Relaxed surfaces of Sb3Se2 (R-3m)

Miller indices refer to the conventional cell with roughly a = 4.2 Å, c = 28.2 Å. A slab's termination, or an adsorbate's site, needn't be the most stable one. Unless it was free, the lattice is the bulk crystal's, which may come from another functional.

A (0001) slab with N added as an adsorbate (NSb9Se6), relaxed in RPBE with the first 9 atoms held:
16
Lattice="0 7.0776 0 -6.1294 3.5388 0 0 0 21.575" pbc="T T F"
Se 0 0 5.869
Se -2.043 3.539 5.869
Se -4.086 7.078 5.869
Sb -2.043 1.18 7.471
Sb -4.086 4.718 7.471
Sb 0 4.718 7.471
Se -4.086 2.359 9.232
Se 0 2.359 9.232
Se -2.043 5.898 9.232
Sb -2.101 3.592 11.247
Sb -6.11 10.54 11.244
Sb -3.977 7.139 11.261
Sb -1.844 1.291 13.171
Sb -4.258 4.829 13.166
Sb -6.116 8.055 13.162
N -6.112 5.909 13.364

A (0001) slab with N added as an adsorbate (NSb9Se6), relaxed in RPBE with the first 9 atoms held:
16
Lattice="0 7.0776 0 -6.1294 3.5388 0 0 0 21.575" pbc="T T F"
Se 0 0 5.869
Se -2.043 3.539 5.869
Se -4.086 7.078 5.869
Sb -2.043 1.18 7.471
Sb -4.086 4.718 7.471
Sb 0 4.718 7.471
Se -4.086 2.359 9.232
Se 0 2.359 9.232
Se -2.043 5.898 9.232
Sb 0 0 10.468
Sb -2.043 3.539 14.923
Sb -4.086 7.078 14.923
N 0 0 15.676
Sb -1.746 1.008 16.532
Sb -4.383 4.547 16.532
Sb 0 5.061 16.532

A (0001) slab with H added as an adsorbate (HSb9Se6), relaxed in RPBE with the first 6 atoms held:
16
Lattice="0 7.0776 0 -6.1294 3.5388 0 0 0 21.575" pbc="T T F"
Sb -2.043 1.18 5.909
Sb -4.086 4.718 5.909
Sb 0 4.718 5.909
Sb 0 0 7.593
Sb -2.043 3.539 7.593
Sb -4.086 7.078 7.593
Se -3.883 2.478 10.085
Se -6.066 5.928 10.071
Se -1.834 6.004 10.085
Sb -1.795 1.321 11.573
Sb -3.902 4.73 11.891
Sb -6.024 8.405 11.89
Se -5.879 3.571 13.434
Se -1.887 3.736 13.434
Se -4.165 7.029 13.772
H -5.351 6.325 14.321

A (0001) slab with H added as an adsorbate (HSb9Se6), relaxed in RPBE with the first 6 atoms held:
16
Lattice="0 7.0776 0 -6.1294 3.5388 0 0 0 21.575" pbc="T T F"
Sb -2.043 1.18 5.909
Sb -4.086 4.718 5.909
Sb 0 4.718 5.909
Sb 0 0 7.593
Sb -2.043 3.539 7.593
Sb -4.086 7.078 7.593
Se 0 2.323 12.674
Se -4.118 2.377 12.674
Se -2.012 5.916 12.674
Sb -2.222 1.283 14.273
Sb 0 4.512 14.273
Sb -3.907 4.822 14.273
Se 0 0 15.904
Se -2.043 3.539 15.959
Se -4.086 7.078 15.959
H 0 0 17.391
